Relaxed structures from a DFT study of gaseous RhCp(PH3); name: (cyclopentadienyl)(phosphine)rhodium

They can include metastable forms and fragments. An ion may have rearranged or come apart. Learned potentials proposed many of the starting structures.

The neutral form of RhCp(PH3) (5 C, 8 H, 1 P and 1 Rh atoms, triplet), relaxed in ωB97X-D3(BJ):
15
pbc="F F F"
Rh 0.091 0.702 0.578
C -0.774 -0.673 -1.074
C -0.942 0.689 -1.453
C 0.356 1.278 -1.583
C 1.324 0.267 -1.288
C 0.627 -0.934 -0.972
H -1.575 -1.392 -0.906
H -1.893 1.19 -1.633
H 0.569 2.296 -1.91
H 2.406 0.388 -1.32
H 1.084 -1.889 -0.712
P -0.236 -0.228 2.602
H -1.302 0.154 3.45
H 0.761 -0.232 3.607
H -0.497 -1.616 2.614

The cation of RhCp(PH3) (5 C, 8 H, 1 P and 1 Rh atoms, charge +1, doublet), relaxed in ωB97X-D3(BJ):
15
pbc="F F F"
Rh 0.128 0.786 0.51
C -0.805 -0.566 -0.859
C -0.946 0.708 -1.463
C 0.371 1.239 -1.646
C 1.337 0.239 -1.304
C 0.628 -0.861 -0.76
H -1.614 -1.243 -0.586
H -1.884 1.223 -1.674
H 0.602 2.228 -2.045
H 2.42 0.337 -1.375
H 1.062 -1.794 -0.401
P -0.244 -0.327 2.492
H -1.324 0.084 3.296
H 0.789 -0.354 3.447
H -0.52 -1.7 2.368

The anion of RhCp(PH3) (5 C, 8 H, 1 P and 1 Rh atoms, charge -1, doublet), relaxed in ωB97X-D3(BJ):
15
pbc="F F F"
Rh -0.097 0.445 0.657
C 1.341 0.346 -1.255
C 0.699 -0.92 -1.14
C -0.706 -0.734 -1.337
C -0.943 0.651 -1.552
C 0.321 1.322 -1.467
H 2.412 0.538 -1.177
H 1.195 -1.875 -0.959
H -1.462 -1.52 -1.326
H -1.908 1.118 -1.754
H 0.484 2.392 -1.608
P -0.281 -0.257 2.661
H -0.467 0.641 3.762
H 0.725 -1.006 3.365
H -1.313 -1.142 3.13
